Relaxed point defects in Y3NbO7 (C2221)

Each is one defect in a periodic cell, named by the atoms that it adds and removes. Nearby atoms may have rearranged, and its site needn't be the most stable one. Unless it was free, the lattice is the bulk crystal's, which may come from another functional.

Co in place of one Y atom (CoNb6O42Y17, atomic moments summing to 3.9 μB), loosely relaxed in r2SCAN:
66
Lattice="3.7572 -5.243 -7.4282 3.7572 5.243 -7.4282 7.5144 0 7.4282" pbc="T T T"
Y 7.295 -0.113 -11.239
O 7.5 -1.289 -9.259
O 11.26 -0.784 -9.292
Y 5.859 2.827 -9.347
Y 5.496 -2.469 -9.248
O 7.808 1.742 -9.249
O 5.281 1.234 -7.778
O 5.959 -3.925 -7.599
O 9.759 1.344 -7.575
Nb 11.323 -0.021 -7.458
Y 7.774 0.054 -7.387
O 9.697 -1.25 -7.231
O 5.976 3.937 -7.247
O 4.935 -1.436 -7.044
O 3.757 -3.93 -5.567
Y 9.244 -2.774 -5.61
O 7.465 -1.434 -5.625
O 11.313 0.744 -5.573
O 3.755 0.817 -5.611
Y 5.513 2.442 -5.639
O 3.742 3.768 -5.605
Y 5.738 -2.823 -5.513
O 7.516 1.348 -5.495
Y 9.551 2.425 -5.465
O 5.2 -1.23 -4.056
O 2.354 -1.377 -4.036
O 9.814 -1.262 -3.988
O 6.06 3.981 -4.039
O 12.835 -1.321 -3.937
O 9.07 3.955 -3.865
Nb 3.706 -0.014 -3.755
Y 7.111 -0.06 -3.709
Nb 11.302 0.007 -3.721
O 9.118 -3.945 -3.555
O 12.938 1.238 -3.482
O 2.176 1.287 -3.505
O 5.231 1.35 -3.51
O 6.289 -3.831 -3.28
O 10.088 1.442 -3.344
Y 9.492 -2.427 -1.921
O 11.308 -0.786 -1.873
O 3.644 -0.526 -1.877
O 7.53 1.391 -1.939
Y 5.774 2.812 -1.9
O 11.325 3.889 -1.854
O 11.232 -3.755 -1.824
O 7.185 -1.562 -1.804
Y 9.279 2.807 -1.799
Co 5.748 -2.818 -1.747
O 8.901 -3.913 -0.338
O 5.23 1.329 -0.282
O 9.708 1.287 -0.208
Y 0.287 0.008 -0.025
Nb 3.815 -0.011 -0.017
Y 7.602 -0.035 0.009
Nb 11.278 0.011 -0.035
O 9.62 -1.273 0.109
O 8.878 3.875 0.317
O 5.068 -1.302 0.502
Y 9.278 -2.801 1.77
O 7.472 1.354 1.807
O 7.519 -1.463 1.871
O 3.719 0.817 1.865
Y 9.501 2.382 1.881
Nb 3.781 0 3.663
Y 7.375 0.041 3.722

Co in place of one Y atom (CoNb6O42Y17, charge +2, atomic moments summing to 1.9 μB), loosely relaxed in r2SCAN:
66
Lattice="3.7572 -5.243 -7.4282 3.7572 5.243 -7.4282 7.5144 0 7.4282" pbc="T T T"
Y 7.237 -0.216 -11.314
Y 5.8 2.857 -9.356
O 7.479 -1.251 -9.275
O 11.263 -0.837 -9.305
O 7.905 1.975 -9.332
Y 5.499 -2.47 -9.209
O 9.83 1.438 -7.873
O 5.377 1.179 -7.786
O 5.902 -3.916 -7.547
Nb 3.772 0.01 -7.459
Nb 11.345 -0.014 -7.466
Y 7.719 0.021 -7.374
O 9.677 -1.162 -7.192
O 6.008 3.919 -7.218
O 4.866 -1.48 -6.996
Y 9.2 -2.727 -5.594
O 7.384 -1.402 -5.635
O 3.801 0.762 -5.597
O 11.231 0.761 -5.622
Y 5.531 2.411 -5.644
Y 9.569 2.462 -5.599
O 3.722 3.708 -5.648
O 7.415 -4.426 -5.508
O 3.756 -3.985 -5.543
O 7.588 1.373 -5.541
Y 5.68 -2.819 -5.448
O 2.642 -1.475 -4.108
O 12.743 -1.349 -4.003
O 5.994 4.014 -4.021
O 9.663 -1.207 -3.919
O 9.021 3.938 -3.944
Nb 3.749 0.022 -3.69
Y 7.328 -0.037 -3.709
Nb 11.254 0.021 -3.722
Nb 7.556 5.171 -3.741
O 5.353 1.263 -3.575
O 9.053 -3.955 -3.515
O 5.409 -1.417 -3.533
O 12.878 1.232 -3.476
O 2.286 1.285 -3.479
O 9.999 1.44 -3.415
O 6.244 -3.811 -3.241
Co 5.745 -2.659 -2.006
O 11.262 -3.767 -1.884
Y 9.528 -2.448 -1.882
O 11.325 -0.775 -1.884
O 7.507 1.334 -1.85
Y 5.754 2.806 -1.901
O 11.316 3.875 -1.892
O 7.238 -1.711 -1.76
O 3.518 -0.453 -1.833
Y 9.264 2.754 -1.794
O 9.032 -3.984 -0.288
O 5.052 1.48 -0.271
O 9.774 1.309 -0.203
Y 0.248 0.016 -0.03
Nb 3.772 0.029 0.023
O 9.587 -1.251 0.094
Y 7.533 -0.08 0.075
O 8.842 3.842 0.285
O 5.257 -1.134 0.401
Y 9.314 -2.808 1.756
O 7.418 1.355 1.815
Y 9.487 2.343 1.858
O 7.57 -1.458 1.969
Y 7.28 0.063 3.721

Co in place of one Y atom (CoNb6O42Y17, charge +4, atomic moments summing to 3.8 μB), loosely relaxed in r2SCAN:
66
Lattice="3.7572 -5.243 -7.4282 3.7572 5.243 -7.4282 7.5144 0 7.4282" pbc="T T T"
Y 7.387 -0.185 -11.342
O 7.443 -1.363 -9.361
Y 5.47 -2.443 -9.302
O 11.187 -0.645 -9.318
Y 5.757 2.766 -9.213
O 7.679 1.489 -9.056
O 10.02 1.685 -7.882
O 5.379 1.256 -7.683
O 5.874 -3.926 -7.648
Nb 11.362 -0.066 -7.423
O 5.286 -1.31 -7.256
Y 7.274 -0.137 -7.303
O 9.582 -1.03 -7.193
O 5.956 3.953 -7.203
O 3.677 -4.065 -5.69
Y 5.51 -2.779 -5.604
O 3.775 0.84 -5.611
O 11.231 0.794 -5.625
O 7.603 1.402 -5.606
Y 5.522 2.413 -5.629
Y 9.583 2.495 -5.602
O 3.702 3.681 -5.626
O 7.311 -4.388 -5.538
Y 9.071 -2.651 -5.53
O 7.25 -1.382 -5.35
O 3.669 -1.651 -4.455
O 12.712 -1.335 -4.042
O 5.994 3.919 -3.985
O 8.991 3.984 -3.981
O 9.722 -1.219 -3.933
Nb 7.52 5.173 -3.822
Nb 11.301 0.024 -3.734
Nb 3.752 0.075 -3.723
Y 7.724 0.185 -3.727
O 2.087 1.041 -3.609
O 5.674 -3.983 -3.498
O 8.847 -3.876 -3.455
O 5.369 1.081 -3.528
O 12.831 1.342 -3.505
O 9.786 1.364 -3.508
O 6.344 -1.678 -2.411
O 11.329 3.863 -1.978
O 11.228 -3.773 -1.916
Co 5.507 -3.211 -1.94
O 11.313 -0.707 -1.901
O 3.544 -0.643 -1.905
Y 9.279 2.789 -1.883
Y 5.72 2.899 -1.852
Y 9.571 -2.439 -1.848
O 7.472 1.506 -1.787
O 7.524 -1.298 -1.742
O 8.989 -3.96 -0.269
O 9.911 1.361 -0.331
O 5.097 1.442 -0.248
Y 0.155 -0.028 -0.084
Nb 3.663 0.029 -0.041
Nb 11.24 0.008 0.002
Y 7.071 0.148 0.088
O 9.903 -1.36 0.208
O 8.891 3.84 0.213
O 5.152 -1.086 0.489
Y 9.328 -2.817 1.782
O 7.313 1.48 1.829
Y 9.473 2.341 1.8
O 7.628 -1.37 1.959
Y 7.267 0.123 3.697

Co in place of one Y atom (CoNb6O42Y17, charge -2, atomic moments summing to 2 μB), loosely relaxed in r2SCAN:
66
Lattice="3.7572 -5.243 -7.4282 3.7572 5.243 -7.4282 7.5144 0 7.4282" pbc="T T T"
Y 7.406 0.002 -11.152
Y 5.513 -2.456 -9.277
O 7.517 -1.408 -9.267
Y 5.933 2.819 -9.318
O 7.629 1.399 -9.236
O 5.239 1.364 -7.731
O 5.947 -3.918 -7.614
Nb 11.245 0.079 -7.546
Nb 3.828 0.044 -7.403
O 9.629 1.32 -7.433
O 9.688 -1.273 -7.257
Y 7.604 -0.058 -7.347
O 5.903 3.978 -7.264
O 5.317 -1.235 -7.176
O 3.721 -3.878 -5.642
Y 5.75 -2.82 -5.596
Y 9.28 -2.824 -5.624
O 11.33 0.736 -5.585
O 3.766 0.864 -5.592
Y 5.534 2.5 -5.593
O 3.788 3.81 -5.566
O 7.534 -1.49 -5.476
O 7.454 1.299 -5.457
Y 9.496 2.406 -5.411
O 5.112 -1.199 -4.198
O 10.107 -1.412 -4.088
O 2.22 -1.291 -4.003
O 6.125 3.945 -3.969
O 12.933 -1.262 -3.883
O 9.106 4.032 -3.878
Y 7.073 -0.083 -3.654
Nb 3.69 0.004 -3.701
Nb 11.354 0.012 -3.743
Nb 7.495 -5.143 -3.578
O 5.886 -3.932 -3.589
O 8.986 -3.854 -3.5
O 2.185 1.327 -3.525
O 12.94 1.306 -3.525
O 5.198 1.331 -3.444
O 10.019 1.366 -3.363
O 11.25 -3.81 -1.852
Y 9.56 -2.37 -1.924
O 7.628 -1.308 -1.882
O 3.702 -0.591 -1.861
O 7.542 1.453 -1.916
Y 5.794 2.803 -1.865
O 11.359 3.85 -1.881
Co 5.798 -3.526 -1.799
O 11.312 -0.734 -1.848
Y 9.317 2.828 -1.823
O 7.602 4.3 -1.847
O 8.811 -3.794 -0.351
O 5.299 1.226 -0.265
O 9.752 1.297 -0.231
Y 7.748 0.013 -0.077
Y 0.235 -0.021 -0.032
Nb 3.798 -0.018 0.06
O 9.849 -1.288 0.249
O 8.957 4.009 0.291
O 4.816 -1.42 0.636
Y 9.245 -2.815 1.801
O 7.483 -1.47 1.762
O 7.54 1.353 1.82
O 3.736 0.818 1.891
Y 9.527 2.498 1.869
Y 7.48 -0.032 3.683

Co in place of one Y atom (CoNb6O42Y17, charge -1, atomic moments summing to 2.9 μB), loosely relaxed in r2SCAN:
66
Lattice="3.7572 -5.243 -7.4282 3.7572 5.243 -7.4282 7.5144 0 7.4282" pbc="T T T"
Y 7.298 -0.046 -11.165
O 7.486 -1.349 -9.26
O 11.255 -0.749 -9.301
O 7.716 1.541 -9.296
Y 5.91 2.795 -9.338
Y 5.482 -2.475 -9.244
O 5.274 1.243 -7.755
O 5.959 -3.94 -7.6
Nb 3.768 0.008 -7.451
Nb 11.27 0.02 -7.476
O 9.716 1.338 -7.526
Y 7.743 0.076 -7.426
O 9.677 -1.259 -7.258
O 5.978 3.928 -7.243
O 4.986 -1.418 -7.066
O 3.756 -3.916 -5.564
Y 9.252 -2.782 -5.631
O 7.478 -1.445 -5.583
O 11.315 0.747 -5.565
O 3.745 0.823 -5.604
Y 5.507 2.448 -5.622
O 3.746 3.781 -5.596
Y 5.754 -2.823 -5.517
O 7.498 1.346 -5.49
Y 9.539 2.414 -5.451
O 5.183 -1.229 -4.075
O 2.337 -1.373 -4.033
O 9.872 -1.297 -4.026
O 6.081 3.967 -4.035
O 12.849 -1.306 -3.906
O 9.086 3.959 -3.855
Nb 3.696 -0.016 -3.753
Y 7.108 -0.076 -3.683
Nb 11.297 0.007 -3.725
O 9.135 -3.946 -3.566
O 2.161 1.281 -3.502
O 5.215 1.343 -3.495
O 12.91 1.261 -3.499
O 6.303 -3.817 -3.338
O 10.052 1.417 -3.334
Y 9.479 -2.415 -1.933
O 11.29 -0.776 -1.865
O 3.661 -0.566 -1.881
O 7.529 1.438 -1.932
Y 5.774 2.824 -1.903
O 11.226 -3.77 -1.808
Co 5.764 -2.837 -1.769
O 7.336 -1.467 -1.836
Y 9.277 2.834 -1.795
O 11.331 3.88 -1.844
O 8.857 -3.879 -0.345
O 5.235 1.314 -0.302
O 9.719 1.299 -0.214
Y 0.296 -0.009 -0.013
Nb 3.822 -0.018 -0.025
Y 7.642 -0.034 -0.023
O 9.657 -1.271 0.142
O 8.842 3.899 0.325
O 5.036 -1.309 0.541
Y 9.268 -2.809 1.774
O 3.735 0.822 1.846
O 7.488 1.356 1.805
O 7.514 -1.469 1.855
Y 9.498 2.417 1.886
Nb 3.781 0.02 3.65
Y 7.387 0.034 3.723

Co in place of one Y atom (CoNb6O42Y17, charge +1, atomic moments summing to 2.9 μB), loosely relaxed in r2SCAN:
66
Lattice="3.7572 -5.243 -7.4282 3.7572 5.243 -7.4282 7.5144 0 7.4282" pbc="T T T"
Y 7.288 -0.136 -11.264
O 7.494 -1.292 -9.263
O 11.241 -0.768 -9.29
O 7.889 1.714 -9.308
Y 5.848 2.846 -9.348
Y 5.496 -2.475 -9.25
O 5.34 1.215 -7.78
O 5.951 -3.928 -7.597
O 9.734 1.403 -7.616
Nb 3.781 0.021 -7.457
Y 7.725 0.009 -7.365
Nb 11.357 -0.045 -7.432
O 5.978 3.935 -7.256
O 9.705 -1.205 -7.206
O 4.946 -1.434 -7.064
O 3.742 -3.937 -5.574
Y 9.234 -2.762 -5.59
O 7.455 -1.433 -5.64
O 11.284 0.744 -5.585
O 3.772 0.816 -5.613
Y 5.523 2.458 -5.636
O 3.745 3.76 -5.612
Y 5.717 -2.824 -5.521
O 7.518 1.341 -5.489
Y 9.551 2.433 -5.478
O 5.217 -1.21 -4.067
O 2.373 -1.38 -4.029
O 12.807 -1.323 -3.966
O 9.754 -1.23 -3.952
O 6.046 4.019 -4.031
O 9.047 3.953 -3.871
Nb 3.724 -0.013 -3.742
Y 7.129 -0.047 -3.745
Nb 11.289 0.008 -3.707
O 9.114 -3.943 -3.546
O 12.934 1.233 -3.467
O 2.162 1.273 -3.515
O 5.239 1.368 -3.513
O 10.087 1.462 -3.367
O 6.265 -3.767 -3.318
Y 9.516 -2.436 -1.906
O 11.314 -0.781 -1.876
O 3.672 -0.539 -1.871
O 7.529 1.333 -1.923
Y 5.764 2.816 -1.898
O 11.339 3.868 -1.868
O 11.229 -3.764 -1.817
Co 5.767 -2.916 -1.781
O 7.104 -1.726 -1.756
Y 9.283 2.786 -1.809
O 8.873 -3.894 -0.333
O 5.206 1.369 -0.269
O 9.729 1.299 -0.211
Y 0.283 -0.005 -0.023
Nb 3.809 0.01 -0.012
O 9.618 -1.256 0.107
Y 7.589 -0.03 0.053
O 8.935 3.893 0.284
O 5.063 -1.253 0.556
Y 9.279 -2.792 1.775
O 7.472 1.363 1.801
O 7.521 -1.452 1.891
O 3.701 0.832 1.888
Y 9.514 2.375 1.879
Nb 3.811 -0.018 3.663
Y 7.418 0.05 3.733

Co in place of one Y atom (CoNb6O42Y17, charge +3, atomic moments summing to 2.9 μB), loosely relaxed in r2SCAN:
66
Lattice="3.7572 -5.243 -7.4282 3.7572 5.243 -7.4282 7.5144 0 7.4282" pbc="T T T"
Y 7.428 -0.163 -11.32
O 7.441 -1.418 -9.384
Y 5.463 -2.45 -9.305
O 11.152 -0.61 -9.328
Y 5.794 2.743 -9.207
O 7.698 1.404 -9.118
O 10.011 1.683 -7.783
O 5.402 1.26 -7.667
O 5.852 -3.925 -7.634
Nb 11.311 -0.014 -7.436
O 5.311 -1.302 -7.267
Y 7.299 -0.122 -7.32
O 9.586 -1.073 -7.198
O 5.947 3.946 -7.202
O 3.69 -4.061 -5.674
O 7.321 -4.365 -5.556
Y 5.515 -2.77 -5.598
Y 9.087 -2.665 -5.556
O 11.247 0.78 -5.606
O 3.762 0.852 -5.619
O 7.589 1.393 -5.584
Y 5.515 2.412 -5.622
Y 9.573 2.481 -5.606
O 3.698 3.69 -5.629
O 7.266 -1.395 -5.347
O 3.656 -1.64 -4.467
O 12.718 -1.337 -4.037
O 9.752 -1.241 -3.956
O 5.968 3.949 -3.988
O 8.956 3.987 -3.976
Nb 11.306 0.019 -3.727
Nb 3.732 0.084 -3.726
Y 7.719 0.146 -3.702
O 2.067 1.047 -3.631
O 5.764 -3.887 -3.526
O 8.877 -3.878 -3.473
O 5.343 1.099 -3.537
O 9.781 1.346 -3.501
O 12.828 1.345 -3.494
O 6.253 -1.542 -2.221
O 11.34 3.852 -1.977
O 11.233 -3.794 -1.927
Co 5.534 -3.193 -1.921
O 11.313 -0.725 -1.898
O 3.514 -0.634 -1.91
Y 9.272 2.81 -1.895
Y 5.725 2.897 -1.858
Y 9.581 -2.453 -1.838
O 7.618 -1.315 -1.758
O 7.474 1.516 -1.796
O 9.971 1.381 -0.372
O 9.03 -3.974 -0.252
O 5.081 1.42 -0.289
Y 0.124 -0.024 -0.082
Nb 3.637 0.03 -0.041
Nb 11.258 0.008 0.006
Y 7.022 0.089 0.032
O 9.948 -1.371 0.235
O 8.843 3.847 0.186
O 5.094 -1.078 0.548
Y 9.328 -2.834 1.789
O 7.318 1.441 1.79
Y 9.462 2.367 1.769
O 7.625 -1.393 1.957
Nb 3.74 -0.031 3.604
Y 7.261 0.098 3.686

Co in place of one Y atom (CoNb6O42Y17, charge -4), loosely relaxed in r2SCAN:
66
Lattice="3.7572 -5.243 -7.4282 3.7572 5.243 -7.4282 7.5144 0 7.4282" pbc="T T T"
Y 7.395 0.068 -11.102
Nb 11.165 0.143 -10.905
Y 5.488 -2.429 -9.281
Y 5.921 2.877 -9.317
O 7.499 -1.445 -9.244
Co 9.538 1.22 -9.248
O 7.592 1.385 -9.177
O 5.091 1.456 -7.799
Nb 11.195 0.174 -7.665
O 5.923 -3.862 -7.599
Nb 3.823 0.052 -7.419
O 9.594 1.347 -7.417
Y 3.788 5.213 -7.44
Y 7.716 -0.082 -7.346
O 5.811 4.032 -7.275
O 9.75 -1.314 -7.204
O 5.31 -1.189 -7.166
O 3.677 -3.846 -5.639
Y 5.706 -2.805 -5.58
Y 9.266 -2.85 -5.611
O 11.294 0.757 -5.603
O 3.784 0.883 -5.593
Y 5.553 2.534 -5.612
O 7.439 -4.362 -5.505
O 7.529 -1.489 -5.463
O 7.44 1.276 -5.463
O 3.807 3.829 -5.469
Y 9.455 2.459 -5.383
O 5.103 -1.17 -4.19
O 10.082 -1.417 -4.088
O 2.217 -1.254 -4.002
O 6.229 3.855 -3.968
O 12.9 -1.237 -3.891
Nb 11.322 0.015 -3.793
O 9.17 4.024 -3.821
Nb 3.684 0.05 -3.685
O 5.723 -3.99 -3.645
Y 7.067 -0.066 -3.64
O 9.029 -3.889 -3.519
O 12.905 1.339 -3.513
O 2.226 1.396 -3.533
O 5.204 1.346 -3.426
O 9.973 1.341 -3.376
O 11.255 -3.807 -1.874
Y 9.522 -2.402 -1.915
O 7.709 -1.218 -1.895
O 11.285 -0.735 -1.854
O 7.532 1.476 -1.896
Y 5.813 2.84 -1.858
O 11.371 3.87 -1.916
O 3.665 -0.526 -1.839
Y 9.358 2.824 -1.817
O 7.667 4.234 -1.824
O 8.938 -3.8 -0.267
O 5.28 1.21 -0.241
O 9.71 1.302 -0.198
Y 7.774 0.053 -0.082
Nb 3.717 0.039 0.107
O 9.175 4.061 0.204
O 9.821 -1.258 0.263
O 4.643 -1.418 0.737
O 7.445 -1.449 1.724
Y 9.219 -2.796 1.813
O 7.549 1.387 1.827
Y 9.53 2.54 1.842
Y 7.388 -0.02 3.685

Co in place of one Y atom (CoNb6O42Y17, charge -3, atomic moments summing to 1 μB), loosely relaxed in r2SCAN:
66
Lattice="3.7572 -5.243 -7.4282 3.7572 5.243 -7.4282 7.5144 0 7.4282" pbc="T T T"
Y 7.362 0.051 -11.127
Nb 11.184 0.132 -10.943
Y 5.51 -2.43 -9.279
O 7.532 -1.427 -9.262
Y 5.919 2.868 -9.318
O 7.618 1.371 -9.194
Co 9.548 1.418 -9.239
O 5.136 1.441 -7.781
O 5.933 -3.87 -7.606
Nb 11.206 0.146 -7.609
Nb 3.83 0.06 -7.411
O 9.632 1.382 -7.395
Y 7.669 -0.091 -7.331
O 5.803 4.032 -7.286
O 9.721 -1.288 -7.218
O 5.33 -1.182 -7.175
O 3.673 -3.858 -5.642
Y 5.717 -2.803 -5.595
Y 9.264 -2.849 -5.607
O 11.302 0.751 -5.588
O 3.782 0.878 -5.592
Y 5.559 2.527 -5.616
O 7.455 -4.374 -5.515
O 7.533 -1.491 -5.474
O 7.444 1.261 -5.467
O 3.81 3.829 -5.477
Y 9.456 2.455 -5.377
O 5.105 -1.183 -4.19
O 10.07 -1.405 -4.077
O 2.211 -1.256 -4.006
O 6.236 3.868 -3.97
O 12.9 -1.239 -3.893
Nb 11.322 0.019 -3.769
O 9.142 4.042 -3.826
O 5.766 -3.955 -3.654
Nb 3.687 0.036 -3.69
Y 7.07 -0.088 -3.642
O 9.002 -3.876 -3.498
O 12.913 1.337 -3.516
O 2.23 1.389 -3.525
O 5.213 1.334 -3.437
O 9.974 1.351 -3.366
O 11.255 -3.798 -1.868
Y 9.543 -2.374 -1.917
O 7.653 -1.284 -1.88
O 7.539 1.45 -1.9
Y 5.808 2.792 -1.854
O 11.355 3.865 -1.912
O 11.296 -0.73 -1.85
O 3.681 -0.553 -1.844
Y 9.332 2.835 -1.814
O 7.62 4.258 -1.822
O 8.879 -3.795 -0.306
O 5.291 1.195 -0.239
O 9.724 1.309 -0.205
Y 7.771 0.033 -0.079
Y 0.061 -0.031 -0.023
Nb 3.723 0.022 0.092
O 9.112 4.07 0.236
O 9.833 -1.266 0.254
O 4.613 -1.444 0.743
O 7.443 -1.445 1.732
Y 9.212 -2.786 1.808
O 7.547 1.385 1.829
Y 9.534 2.53 1.853
Y 7.395 -0.013 3.691

One interstitial Cu atom (CuNb6O42Y18, net moment 1 μB), relaxed in r2SCAN with the lattice free:
67
Lattice="3.7728 5.2663 7.4151 3.7607 -5.269 7.423 0.0004 0.017 -22.2572" pbc="T T T"
Y 2.023 -2.259 -16.658
O 2.529 1.399 -15.141
O 2.497 -1.353 -14.543
O 3.793 -3.924 -13.016
O 3.809 0.734 -12.964
Y 2.023 2.443 -12.994
O 3.801 3.776 -12.996
O 4.995 -1.419 -11.447
O 2.172 -1.314 -11.357
Y 0.212 -0.057 -11.173
Nb 3.718 -0.048 -11.129
O 2.166 1.253 -10.973
O 5.038 1.339 -10.718
Y 5.493 -2.528 -9.3
Y 2.014 -2.435 -9.256
O 3.663 -0.74 -9.26
Cu 6.034 0.242 -9.253
O 3.747 3.926 -9.258
O 3.76 -3.817 -9.197
O 5.09 1.331 -7.772
O 2.197 1.286 -7.618
Nb 3.694 -0.043 -7.33
O 2.178 -1.287 -7.16
O 5.033 -1.408 -7.122
O 3.741 -3.916 -5.562
Y 5.549 2.409 -5.608
Y 2.044 2.488 -5.616
O 3.814 3.78 -5.648
O 3.806 0.723 -5.531
O 2.328 -1.28 -3.931
O 5.32 -1.292 -3.929
Y 0.47 0.004 -3.792
Y 7.511 0.026 -3.689
Nb 3.889 0.036 -3.575
O 2.345 1.336 -3.492
O 5.4 1.293 -3.505
O 3.733 -3.876 -1.918
Y 5.534 -2.551 -1.881
O 3.774 -0.993 -1.856
O 3.796 3.871 -1.878
Y 2.031 -2.539 -1.816
O 2.244 1.277 -0.272
Nb 3.794 0.049 -0.155
O 5.299 1.321 -0.201
Y 7.238 -0.007 0.017
Y 0.396 -0.096 0.146
O 5.297 -1.265 0.197
O 2.297 -1.315 0.259
O 3.757 0.719 1.795
Y 2.034 2.46 1.834
O 3.812 -3.894 1.9
Y 5.523 2.461 1.908
O 3.772 3.808 1.94
O 5.238 -1.25 3.417
O 2.284 -1.334 3.501
Nb 3.752 0.014 3.625
O 2.182 1.257 3.892
O 5.011 1.44 3.989
O 3.771 -3.688 5.459
Y 5.525 -2.383 5.521
O 3.802 -0.653 5.548
O 3.704 4.021 5.57
O 5.397 1.277 7.271
Nb 3.845 -0.001 7.421
Y 7.507 -0.006 7.41
O 5.377 -1.299 7.596
Y 5.557 2.397 9.335
